Relaxed structures: amorphous Si95Zr5 oxynitride with 23% N

A learned potential made each cell by melting and quenching, and DFT then relaxed it at 0 K.

A cell of the glass, with its volume free (N16O50Si35Zr2), relaxed in r2SCAN+rVV10:
103
Lattice="11.0736 0 0 0 11.0736 0 0 0 11.0736" pbc="T T T"
O 2.033 3.397 0.009
Si 7.212 5.415 0.105
Si 5.019 0.171 0.211
O 5.571 5.681 0.194
Si 2.238 1.9 0.322
O 6.003 9.755 0.381
O 3.041 5.478 0.715
N 9.527 7.298 0.996
N 4.027 7.841 0.999
Si 0.021 6.617 1.124
O 10.332 0.509 1.16
O 8.293 2.208 1.228
O 1.148 7.828 1.165
Si 7.454 9.61 1.22
Si 4.402 6.144 1.252
N 5.558 3.336 1.388
O 2.477 9.919 1.738
N 7.611 5.44 1.798
Si 2.535 8.315 1.78
N 4.735 0.362 1.917
O 7.184 8.168 1.909
N 2.172 1.476 1.965
Si 9.068 0.985 2.056
Si 8.312 6.984 2.159
N 7.79 10.95 2.174
Si 3.139 0.13 2.447
Zr 6.338 1.561 2.424
Si 6.298 4.462 2.467
O 0.757 3.719 2.61
O 10.93 6.125 2.698
N 5.038 5.62 2.896
Si 1.547 2.437 3.204
O 2.703 7.739 3.282
O 9.287 1.755 3.472
Si 0.376 4.945 3.619
O 8.792 7.313 3.639
N 6.684 3.348 3.713
O 2.998 11.06 4.011
O 2.72 3.062 4.1
O 0.549 1.774 4.321
O 1.62 5.612 4.441
Si 5.005 5.572 4.621
Si 10.176 2.465 4.669
Si 2.456 6.974 4.673
N 10.381 4.231 4.796
O 10.606 9.038 4.909
Si 9.316 8.031 4.956
O 5.829 1.347 5.102
Si 6.031 2.96 5.2
O 4.593 3.962 5.236
O 3.909 6.531 5.27
O 6.47 5.655 5.407
Si 2.925 0.077 5.619
O 8.082 8.822 5.599
Si 3.152 3.052 5.655
O 1.793 7.96 5.736
O 9.768 6.804 5.872
Si 0.743 9.149 6.011
O 1.464 10.586 5.978
O 9.581 1.98 6.103
N 3.5 1.536 6.196
Si 10.09 5.278 6.213
O 4.191 10.265 6.189
Si 5.229 0.441 6.472
O 2.362 3.935 6.721
O 6.635 10.659 6.662
N 6.458 3.385 6.821
Si 7.082 5.009 6.841
Si 7.664 9.519 6.991
N 8.756 4.656 7.095
O 0.345 5.461 7.128
O 0.249 9.013 7.53
O 8.969 10.134 7.752
O 5.336 1.185 7.95
Zr 9.401 2.783 7.877
Si 1.302 4.388 7.874
O 6.349 5.87 8.014
O 7.143 8.362 7.992
O 0.214 3.192 8.231
Si 6.066 2.558 8.265
Si 10.193 9.441 8.57
O 7.579 2.237 8.896
Si 6.565 7.202 8.925
O 2.149 4.967 9.119
O 9.854 8.061 9.33
O 5.249 3.362 9.449
O 5.215 7.852 9.591
O 10.624 10.524 9.672
O 9.514 1.802 10.11
N 7.655 6.755 10.183
O 4.028 10.189 10.438
O 1.158 1.095 10.524
Si 10.677 0.706 10.646
Si 7.912 2.286 10.647
O 7.679 3.956 10.582
Si 8.91 7.853 10.61
Si 1.817 4.964 10.758
Si 4.74 8.751 10.832
O 3.844 1.635 10.889
N 6.304 1.357 10.978
Si 5.18 2.717 10.953
N 0.325 5.525 11.039
O 8.399 9.385 10.983

A cell of the glass, with its volume free (N14O49Si34Zr), relaxed in r2SCAN+rVV10:
98
Lattice="10.7241 0 0 0 10.7241 0 0 0 10.7241" pbc="T T T"
O 8.059 2.83 0.026
Si 4.122 2.503 0.303
O 0.26 2.399 0.53
Si 1.393 10.337 0.621
Si 9.341 10.024 0.724
O 5.372 9.595 0.928
O 6.522 4.573 1.022
Si 0.538 7.804 1.016
O 4.032 1.182 1.23
O 8.11 6.914 1.244
O 1.785 8.843 1.156
O 4.191 3.791 1.307
Si 7.864 3.803 1.311
O 2.427 5.77 1.288
Zr 6.332 7.836 1.271
O 9.942 8.685 1.397
N 9.083 0.645 1.757
Si 5.006 0.071 1.891
Si 10.587 1.601 1.911
Si 5.225 4.868 1.954
N 0.198 6.505 2.028
O 5.033 6.463 1.967
N 1.175 0.466 2.084
N 8.992 4.721 2.187
Si 9.24 6.433 2.27
O 6.348 0.82 2.41
Si 1.487 5.614 2.624
O 7.823 2.772 2.765
Si 7.845 1.058 2.868
O 1.372 4.052 2.967
O 7.119 8.87 3.021
O 4.182 10.254 3.172
N 10.329 2.495 3.394
Si 9.131 3.681 3.517
O 5.625 4.474 3.505
O 9.176 7.247 3.684
Si 1.333 0.117 3.791
O 1.842 6.227 4.113
Si 7.879 8.117 4.21
O 10.54 10.413 4.174
O 1.893 1.582 4.255
Si 1.123 3.02 4.257
O 8.192 0.842 4.443
Si 3.92 10.048 4.722
Si 5.824 5.487 4.776
N 7.035 6.708 4.786
N 2.215 9.745 4.82
O 8.965 4.554 4.875
O 2.638 3.923 4.995
N 4.336 6.175 5.078
Si 9.357 10.707 5.227
Si 2.742 5.645 5.346
O 4.814 8.865 5.391
N 8.554 9.158 5.497
O 4.375 0.579 5.6
Si 8.047 5.66 5.741
O 0.388 3.164 5.796
N 6.645 4.711 6.142
Si 4.318 7.526 6.09
O 2.622 7.54 6.178
Si 1.686 8.902 6.254
O 10.186 0.801 6.471
O 0.181 8.417 6.507
Si 3.044 3.477 6.579
O 8.905 6.669 6.727
N 4.636 2.87 6.829
Si 9.297 8.287 6.777
Si 3.93 1.323 6.95
N 2.317 1.957 6.939
Si 0.571 1.998 6.96
N 2.829 5.1 7.062
Si 5.937 3.823 7.405
N 4.797 7.16 7.645
O 2.167 9.713 7.589
O 7.105 3.061 8.226
Si 3.955 5.752 8.227
O 8.923 9.107 8.152
O 4.194 0.452 8.277
O 6.358 9.297 8.431
O 5.156 4.718 8.536
O 0.381 2.397 8.566
Si 5.313 8.158 8.937
Si 3.121 10.103 8.863
Si 7.745 9.86 9.016
O 7.628 0.759 9.108
O 3.923 8.85 9.416
Si 7.044 2.204 9.597
O 3.188 6.059 9.595
Si 1.116 2.93 9.962
O 1.017 4.547 9.988
O 2.332 0.027 10.104
O 2.749 2.655 10.132
O 5.999 7.315 10.087
O 5.515 2.272 10.174
O 0.842 7.118 10.282
Si 1.861 5.843 10.463
O 8.054 9.503 10.595
O 10.65 10.435 10.555

A cell of the glass, with its volume free (N14O47Si32Zr2), relaxed in r2SCAN+rVV10:
95
Lattice="10.9189 0 0 0 10.9189 0 0 0 10.9189" pbc="T T T"
N 8.079 9.676 0.153
O 4.111 6.385 0.263
Si 5.278 1.004 0.488
O 1.92 2.966 0.846
N 0.027 7.563 0.812
Si 7.313 8.382 0.942
Si 9.368 10.52 0.935
O 1.974 0.299 0.961
N 8.941 1.31 1.033
O 4.915 2.506 0.991
O 10.345 3.695 0.999
O 8.462 7.36 1.587
Si 1.795 1.648 1.788
Si 4.398 5.845 1.76
O 5.646 0.268 1.873
O 6.062 5.874 1.931
Si 9.81 2.465 2.026
O 3.72 4.454 2.149
Si 9.919 7.974 2.106
Si 4.283 2.957 2.421
N 6.317 8.657 2.363
N 9.577 9.675 2.436
N 0.284 1.605 2.556
N 3.135 1.745 2.827
O 4.231 6.972 2.977
Si 5.894 7.124 2.995
Si 6.009 10.186 3.049
O 9.026 3.072 3.326
O 10.628 7.468 3.448
O 5.194 2.961 3.779
O 7.362 10.708 3.815
Si 8.929 10.18 3.968
Si 3.244 0.653 4.127
N 4.534 10.276 4.127
Si 0.437 1.065 4.184
O 1.742 0.021 4.256
O 6.665 6.805 4.345
O 9.524 5.418 4.353
O 9.925 0.398 4.575
Si 8.954 3.958 4.727
O 1.226 5.703 4.706
Si 10.715 6.447 4.681
O 0.888 2.402 4.958
O 8.822 8.999 5.057
Si 4.419 2.947 5.242
O 3.359 4.158 5.173
O 7.445 4.151 5.279
O 3.694 1.499 5.43
Si 4.599 9.512 5.6
Si 2.233 5.136 5.841
Si 6.515 6.946 5.937
O 9.77 3.408 5.994
O 10.494 7.28 6.076
N 5.677 8.418 6.191
O 3.06 6.426 6.448
Si 9.162 8.158 6.408
Si 0.325 2.84 6.455
O 5.464 3.008 6.463
Si 6.546 4.203 6.633
O 7.975 7.057 6.609
N 5.677 5.682 6.682
N 1.341 4.214 7.007
O 3.894 9.803 7.025
N 0.279 1.51 7.389
Si 4.202 6.036 7.589
O 9.123 9.095 7.717
Si 5.083 8.84 7.83
O 7.442 4.008 7.962
Si 2.234 4.098 8.492
O 6.133 9.816 8.525
N 3.616 4.918 8.621
N 4.685 7.41 8.616
Si 1.102 1.462 8.771
O 2.336 2.563 8.96
Zr 8.019 10.113 9.025
O 1.875 0.094 9.203
O 8.667 1.022 9.22
O 0.314 7.848 9.261
Si 7.57 4.641 9.447
O 8.81 5.699 9.564
O 6.193 5.373 9.836
O 0.959 4.585 9.857
O 0.165 1.983 10.073
Zr 10.581 6.248 10.148
Si 5.293 6.703 10.088
O 7.93 3.402 10.441
O 6.557 1.146 10.459
Si 8.062 1.799 10.516
O 4.194 0.105 10.597
Si 0.621 8.737 10.636
Si 2.629 10.596 10.556
O 6.362 7.772 10.702
O 2.23 9.022 10.703
O 10.638 10.103 10.847
Si 0.627 3.292 10.861

A cell of the glass, with its volume free (N14O47Si32Zr2), relaxed in r2SCAN+rVV10:
95
Lattice="10.7736 0 0 0 10.7736 0 0 0 10.7736" pbc="T T T"
O 5.913 7.887 0.164
O 8.589 0.137 0.292
N 5.553 3.539 0.37
Si 8.834 6.371 0.449
O 0.186 3.696 0.471
Si 2.394 8.854 0.539
O 2.418 1.839 0.557
N 8.977 8.183 0.56
O 0.896 8.23 0.74
O 3.465 7.782 1.025
Si 6.292 6.621 1.119
Si 9.528 3.594 1.199
O 2.294 5.457 1.291
Si 8.454 9.693 1.362
O 2.444 10.177 1.414
N 9.253 5.237 1.677
Si 1.996 0.9 1.812
N 4.995 5.748 1.801
O 0.405 1.041 1.913
Si 5.302 4.039 1.947
Si 3.428 6.429 1.902
O 6.968 9.544 1.895
N 5.078 0.691 2.342
O 7.361 6.81 2.381
N 9.155 2.588 2.601
O 4.088 3.272 2.619
O 9.266 10.33 2.629
O 6.69 3.786 2.763
Si 9.9 1.037 2.894
Si 5.872 10.164 2.926
Si 8.649 5.996 3.051
O 2.609 1.339 3.238
Si 4.221 1.743 3.244
O 5.079 8.746 3.275
O 3.118 6.964 3.412
O 9.684 7.132 3.586
Si 7.964 3.299 3.667
Si 3.952 8.113 4.192
N 8.493 4.828 4.321
O 6.559 10.589 4.382
O 10.23 1.015 4.471
O 0.928 5.694 4.594
O 7.563 2.26 4.841
O 3.249 4.37 4.822
Si 10.713 6.975 4.839
O 3.037 9.268 4.806
N 4.886 2.064 4.856
O 1.088 2.973 5.082
O 0.605 8.415 5.086
Si 6.357 1.193 5.2
Si 1.702 4.468 5.308
Si 0.545 1.5 5.529
O 7.186 6.781 5.486
O 4.562 7.367 5.524
Si 4.36 3.49 5.642
Si 1.743 9.374 5.75
O 1.474 0.189 5.808
Si 8.416 5.702 5.794
Si 5.701 6.403 6.002
N 5.527 4.687 6.121
O 9.769 6.53 6.102
O 6.48 0.768 6.764
O 1.737 4.818 6.914
O 10.668 1.76 6.986
O 3.595 3.023 7.015
O 8.03 4.882 7.154
O 2.032 8.712 7.204
Si 6.459 4.769 7.569
O 5.945 6.5 7.712
Si 2.611 3.923 7.962
Si 6.57 0.006 8.177
O 7.453 9.359 8.349
Si 0.392 1.706 8.502
O 5.157 10.026 8.607
Si 1.648 8.253 8.693
N 1.481 3.018 8.93
N 6.202 3.804 8.85
O 1.563 0.62 8.999
Zr 5.95 8.265 9.017
O 1.711 6.692 9.109
O 0.095 8.729 9.073
O 7.161 1.124 9.187
O 9.85 1.465 9.339
N 3.435 4.575 9.314
O 4.077 1.951 9.399
Si 2.507 1.751 9.735
Si 4.685 3.472 9.684
O 2.673 9.03 9.718
Si 8.447 1.433 10.119
O 10.182 6.362 10.23
Zr 1.453 5.031 10.348
Si 7.008 4.036 10.392
Si 10.45 8.031 10.47
N 7.306 5.744 10.697
N 8.341 3.048 10.768

A cell of the glass, with its volume free (N14O47Si32Zr2), relaxed in r2SCAN+rVV10:
95
Lattice="10.6179 0 0 0 10.6179 0 0 0 10.6179" pbc="T T T"
Si 0.385 0.001 0.065
Si 4.442 8.294 0.177
O 3.156 9.265 0.252
N 6.272 1.901 0.621
O 3.811 6.874 0.646
Si 3.185 0.186 0.687
O 2.455 3.312 0.903
O 0.011 3.684 0.91
Si 7.624 2.691 1.13
N 1.522 0.451 1.165
O 5.563 8.74 1.231
Si 7.072 8.091 1.35
O 1.58 5.765 1.559
Si 1.291 4.179 1.729
O 6.769 6.552 1.868
O 7.533 4.035 2.047
Si 3.041 6.342 1.981
O 3.965 0.461 2.066
O 8.456 1.669 2.057
N 8.041 8.941 2.329
O 3.853 5.051 2.454
Si 1.298 0.362 2.94
Si 7.205 5.37 2.869
O 4.764 2.724 2.957
O 10.338 0.294 3.091
O 1.077 3.893 3.31
O 2.882 7.299 3.278
Si 8.964 1.071 3.418
Si 3.917 1.411 3.386
O 1.8 9.529 3.392
Si 4.544 4.191 3.608
O 8.525 5.89 3.681
O 0.307 7.231 3.747
N 2.205 1.573 3.775
O 5.96 4.959 3.87
Si 7.748 9.194 3.918
Si 1.671 8.066 4.061
O 7.966 0.164 4.292
O 9.447 2.244 4.419
Si 9.484 6.944 4.449
O 4.711 0.788 4.636
Si 1.758 3.11 4.573
O 6.351 8.793 4.719
O 8.836 8.369 4.83
N 3.344 3.789 4.852
O 1.791 8.277 5.678
O 9.741 6.299 5.925
Si 9.651 2.595 5.952
N 0.718 3.185 6.057
Si 5.086 0.91 6.195
O 5.544 3.974 6.206
O 4.722 7.371 6.165
Si 5.786 8.61 6.204
O 8.325 3.51 6.31
O 6.56 1.579 6.445
Si 3.939 3.671 6.445
O 5.077 10.001 6.73
Si 6.829 3.148 6.804
N 3.979 1.98 7.057
N 3.187 5.032 7.229
N 9.945 1.534 7.352
Si 4.185 6.488 7.399
Si 9.728 6.953 7.38
O 6.843 8.245 7.401
O 9.95 8.606 7.496
Zr 1.608 8.711 7.607
Si 0.534 2.757 7.82
O 2.431 10.508 7.799
O 0.591 6.521 7.98
O 8.513 6.358 8.239
Si 3.068 1.263 8.339
Si 2.057 5.862 8.27
O 5.424 5.908 8.253
N 2.962 7.313 8.273
O 6.664 3.466 8.376
Zr 9.308 10.488 8.453
N 1.929 2.473 8.791
O 10.343 3.848 8.753
O 7.419 10.217 8.837
Si 6.741 8.731 8.977
Si 5.794 4.615 9.148
O 5.156 8.57 9.348
O 0.579 9.595 9.474
O 1.975 5.029 9.638
N 4.442 3.695 9.75
Si 8.067 6.311 9.82
N 3.825 1.065 9.946
Si 2.7 3.614 9.931
O 6.844 5.281 10.153
N 7.596 7.885 10.239
O 9.651 0.704 10.298
Si 5.028 2.2 10.349
Si 9.718 4.066 10.26
O 8.466 3.094 10.407
O 9.37 5.642 10.508
